Relaxed structures: P3221 CaIr2P2(0001) on Fd-3m Si(111)

2 cells of CaIr2P2(0001) on 6 of Si(111), with [2-1-10] along [1-21]; the film is strained by +0.9% and +0.9% in the plane and −0.6% along its normal. The learned potential PET-MAD placed the film on the substrate, for up to three pairs of terminations. DFT then relaxed up to 6 Å on each side of the interface, with the rest of the substrate held and the rest of the film rigid, and the same atoms of each slab alone.

The interface (24 Ca, 6 H, 48 Ir, 48 P and 96 Si atoms), relaxed in r2SCAN+rVV10:
222
Lattice="0 6.6516 0 -11.5209 0 0 0 0 67.2" pbc="T T F"
H -11.509 0.006 7.187
H -7.669 0.006 7.187
H -3.829 0.006 7.187
H -9.589 3.332 7.187
H -5.749 3.332 7.187
H -1.909 3.332 7.187
Si -11.512 0.004 8.681
Si -7.672 0.004 8.681
Si -3.832 0.004 8.681
Si -9.592 3.33 8.681
Si -5.752 3.33 8.681
Si -1.911 3.33 8.681
Si -9.593 1.111 9.437
Si -5.753 1.111 9.437
Si -1.913 1.111 9.437
Si -11.513 4.437 9.437
Si -7.673 4.437 9.437
Si -3.833 4.437 9.437
Si -9.591 1.112 11.786
Si -5.751 1.112 11.786
Si -1.911 1.112 11.786
Si -11.512 4.438 11.786
Si -7.671 4.438 11.786
Si -3.831 4.438 11.786
Si -11.511 2.22 12.565
Si -7.671 2.22 12.565
Si -3.831 2.22 12.565
Si -9.591 5.546 12.565
Si -5.751 5.546 12.565
Si -1.911 5.546 12.565
Si -7.681 2.217 14.912
Si -3.84 2.217 14.912
Si 0 2.217 14.912
Si -9.601 5.543 14.912
Si -5.76 5.543 14.912
Si -1.92 5.543 14.912
Si -7.681 0 15.696
Si -3.84 0 15.696
Si 0 0 15.696
Si -9.601 3.326 15.696
Si -5.76 3.326 15.696
Si -1.92 3.326 15.696
Si -7.681 0 18.048
Si -3.84 0 18.048
Si 0 0 18.048
Si -9.601 3.326 18.048
Si -5.76 3.326 18.048
Si -1.92 3.326 18.048
Si -9.601 1.109 18.831
Si -5.76 1.109 18.831
Si -1.92 1.109 18.831
Si -7.681 4.434 18.831
Si -3.84 4.434 18.831
Si 0 4.434 18.831
Si -9.601 1.109 21.183
Si -5.76 1.109 21.183
Si -1.92 1.109 21.183
Si -7.681 4.434 21.183
Si -3.84 4.434 21.183
Si 0 4.434 21.183
Si -7.681 2.217 21.967
Si -3.84 2.217 21.967
Si 0 2.217 21.967
Si -9.601 5.543 21.967
Si -5.76 5.543 21.967
Si -1.92 5.543 21.967
Si -7.681 2.217 24.319
Si -3.84 2.217 24.319
Si 0 2.217 24.319
Si -9.601 5.543 24.319
Si -5.76 5.543 24.319
Si -1.92 5.543 24.319
Si -7.681 0 25.103
Si -3.84 0 25.103
Si 0 0 25.103
Si -9.601 3.326 25.103
Si -5.76 3.326 25.103
Si -1.92 3.326 25.103
Si -11.507 6.642 27.439
Si -7.689 0.035 27.457
Si -9.612 3.322 27.454
Si -5.72 3.308 27.46
Si -1.935 3.324 27.485
Si -3.834 6.623 27.455
Si -7.655 4.442 28.108
Si -5.736 1.087 28.242
Si -1.905 1.074 28.199
Si -0.008 4.439 28.241
Si -9.631 1.122 28.294
Si -3.845 4.439 28.353
Si -7.737 4.407 30.412
Si -1.901 1.018 30.527
Si -5.8 1.007 30.588
Si -0.064 4.368 30.591
Si -9.764 1.125 30.681
Si -3.934 4.412 30.782
Si -7.724 2.186 31.193
Si -9.63 5.491 31.237
Si -3.811 2.073 31.327
Si -1.911 5.503 31.515
Si -0.221 2.253 31.575
Si -5.988 5.522 31.586
Ir -7.318 3.655 32.952
P -3.009 1.801 33.445
P -8.909 5.295 33.398
Ca -9.701 1.515 33.828
Ir -1.018 2.865 33.755
P -1.218 5.174 33.797
Ir -6.806 6.262 33.765
Ca -4.212 4.503 33.889
P -6.792 1.904 34.105
Ir -10.637 5.061 34.871
Ir -4.685 1.527 34.952
P -11.361 3.063 35.755
P -5.628 6.267 35.788
Ca -1.681 0.688 36.046
Ir -1.843 4.295 36.013
Ir -7.551 0.931 36.09
Ca -7.642 4.068 36.086
P -9.554 6.372 36.348
P -3.736 2.956 36.371
Ir -10.322 1.715 37.231
Ir -4.571 4.926 37.241
P -8.209 1.91 38.109
P -2.459 5.249 38.081
Ca -5.283 1.363 38.386
Ir -2.575 2.913 38.392
Ca -11.044 4.689 38.386
Ir -8.335 6.239 38.392
P -0.483 1.84 38.704
P -6.243 5.166 38.704
Ir -1.778 0.135 39.558
Ir -7.539 3.461 39.558
P -3.08 1.853 40.411
P -8.841 5.179 40.411
Ca -9.796 1.358 40.721
Ir -0.988 2.912 40.722
Ca -4.036 4.683 40.721
Ir -6.748 6.237 40.722
P -6.883 1.915 41.031
P -1.123 5.24 41.031
Ir -4.73 1.657 41.891
Ir -10.491 4.983 41.891
P -11.333 3.02 42.749
P -5.573 6.346 42.749
Ca -1.777 0.743 43.059
Ir -7.534 0.947 43.056
Ca -7.538 4.069 43.059
Ir -1.774 4.273 43.056
P -3.724 3.022 43.354
P -9.484 6.348 43.354
Ir -10.355 1.661 44.224
Ir -4.595 4.987 44.224
P -8.197 1.899 45.087
P -2.437 5.225 45.087
Ca -5.283 1.363 45.386
Ir -2.575 2.913 45.392
Ca -11.044 4.689 45.386
Ir -8.335 6.239 45.392
P -0.483 1.84 45.704
P -6.243 5.166 45.704
Ir -1.778 0.135 46.559
Ir -7.539 3.461 46.559
P -3.08 1.853 47.412
P -8.841 5.179 47.412
Ca -9.796 1.358 47.721
Ir -0.988 2.912 47.723
Ca -4.036 4.683 47.721
Ir -6.748 6.237 47.723
P -6.883 1.915 48.031
P -1.123 5.24 48.031
Ir -4.73 1.657 48.892
Ir -10.491 4.983 48.892
P -11.333 3.02 49.75
P -5.573 6.346 49.75
Ca -1.777 0.743 50.06
Ir -7.534 0.947 50.056
Ca -7.538 4.069 50.06
Ir -1.774 4.273 50.056
P -3.724 3.022 50.355
P -9.484 6.348 50.355
Ir -10.355 1.661 51.225
Ir -4.595 4.987 51.225
P -8.197 1.899 52.088
P -2.437 5.225 52.088
Ca -5.283 1.363 52.387
Ir -2.575 2.913 52.393
Ca -11.044 4.689 52.387
Ir -8.335 6.239 52.393
P -0.483 1.84 52.705
P -6.243 5.166 52.705
Ir -1.778 0.135 53.56
Ir -7.539 3.461 53.56
P -3.08 1.853 54.413
P -8.841 5.179 54.413
Ca -9.796 1.358 54.722
Ir -0.988 2.912 54.724
Ca -4.036 4.683 54.722
Ir -6.748 6.237 54.724
P -6.883 1.915 55.032
P -1.123 5.24 55.032
Ir -4.744 1.621 55.895
Ir -10.516 5.017 55.887
P -11.342 3.038 56.775
P -5.62 6.301 56.785
Ir -7.558 0.997 57.038
Ir -1.812 4.3 57.025
Ca -1.767 0.729 57.068
Ca -7.664 4.017 57.065
P -3.778 3.037 57.341
P -9.542 6.404 57.351
Ir -10.275 1.742 58.27
Ir -4.786 4.88 58.29
P -2.551 5.111 59.116
P -8.103 1.878 59.219
Ca -5.21 1.249 59.327
Ir -2.542 2.829 59.257
Ca -11.139 4.824 59.324
Ir -8.302 6.223 59.259
P -0.498 1.848 59.736
P -6.56 4.955 59.734
Ir -2.135 0.364 60.03

The strained slab of P3221 CaIr2P2(0001) alone (24 Ca, 48 Ir and 48 P atoms), relaxed in r2SCAN+rVV10:
120
Lattice="0 6.6516 0 -11.5209 0 0 0 0 40.32" pbc="T T F"
Ir -7.231 3.533 6.608
P -2.839 1.631 7.07
P -8.781 5.016 7.068
Ca -9.715 1.45 7.422
Ca -4.11 4.549 7.358
Ir -1.054 2.809 7.486
P -1.192 5.12 7.525
Ir -6.838 6.05 7.473
P -6.79 1.671 7.6
Ir -10.549 4.968 8.448
Ir -4.619 1.524 8.498
P -11.284 3.003 9.364
P -5.555 6.271 9.362
Ca -7.51 3.964 9.647
Ca -1.691 0.635 9.689
Ir -7.488 0.888 9.706
Ir -1.742 4.233 9.689
P -3.709 2.951 9.944
P -9.485 6.308 9.928
Ir -10.315 1.623 10.844
Ir -4.571 4.902 10.837
P -8.202 1.84 11.705
P -2.45 5.159 11.699
Ca -5.283 1.294 11.989
Ir -2.575 2.844 11.995
Ca -11.044 4.62 11.989
Ir -8.335 6.17 11.995
P -0.483 1.771 12.307
P -6.243 5.097 12.307
Ir -1.778 0.066 13.162
Ir -7.539 3.392 13.162
P -3.08 1.784 14.015
P -8.841 5.11 14.015
Ca -9.796 1.289 14.324
Ir -0.988 2.842 14.326
Ca -4.036 4.614 14.324
Ir -6.748 6.168 14.326
P -6.883 1.845 14.634
P -1.123 5.171 14.634
Ir -4.73 1.588 15.494
Ir -10.491 4.914 15.494
P -11.333 2.951 16.352
P -5.573 6.277 16.352
Ca -1.777 0.674 16.663
Ir -7.534 0.878 16.659
Ca -7.538 3.999 16.663
Ir -1.774 4.204 16.659
P -3.724 2.953 16.958
P -9.484 6.279 16.958
Ir -10.355 1.592 17.828
Ir -4.595 4.918 17.828
P -8.197 1.83 18.691
P -2.437 5.156 18.691
Ca -5.283 1.294 18.99
Ir -2.575 2.844 18.996
Ca -11.044 4.62 18.99
Ir -8.335 6.17 18.996
P -0.483 1.771 19.308
P -6.243 5.097 19.308
Ir -1.778 0.066 20.163
Ir -7.539 3.392 20.163
P -3.08 1.784 21.015
P -8.841 5.11 21.015
Ca -9.796 1.289 21.325
Ir -0.988 2.842 21.327
Ca -4.036 4.614 21.325
Ir -6.748 6.168 21.327
P -6.883 1.845 21.635
P -1.123 5.171 21.635
Ir -4.73 1.588 22.495
Ir -10.491 4.914 22.495
P -11.333 2.951 23.353
P -5.573 6.277 23.353
Ca -1.777 0.674 23.664
Ir -7.534 0.878 23.66
Ca -7.538 3.999 23.664
Ir -1.774 4.204 23.66
P -3.724 2.953 23.959
P -9.484 6.279 23.959
Ir -10.355 1.592 24.828
Ir -4.595 4.918 24.828
P -8.197 1.83 25.691
P -2.437 5.156 25.691
Ca -5.283 1.294 25.991
Ir -2.575 2.844 25.997
Ca -11.044 4.62 25.991
Ir -8.335 6.17 25.997
P -0.483 1.771 26.309
P -6.243 5.097 26.309
Ir -1.778 0.066 27.164
Ir -7.539 3.392 27.164
P -3.08 1.784 28.016
P -8.841 5.11 28.016
Ca -9.796 1.289 28.326
Ir -0.988 2.842 28.328
Ca -4.036 4.614 28.326
Ir -6.748 6.168 28.328
P -6.883 1.845 28.636
P -1.123 5.171 28.636
Ir -4.744 1.552 29.498
Ir -10.516 4.948 29.491
P -11.342 2.969 30.379
P -5.62 6.232 30.388
Ir -7.558 0.928 30.642
Ir -1.812 4.231 30.629
Ca -1.767 0.66 30.671
Ca -7.664 3.948 30.669
P -3.778 2.968 30.945
P -9.542 6.335 30.955
Ir -10.275 1.673 31.874
Ir -4.786 4.811 31.894
P -2.551 5.042 32.72
P -8.103 1.809 32.822
Ca -5.21 1.18 32.93
Ir -2.542 2.76 32.86
Ca -11.139 4.755 32.928
Ir -8.302 6.154 32.863
P -0.498 1.779 33.34
P -6.56 4.886 33.338
Ir -2.135 0.295 33.633
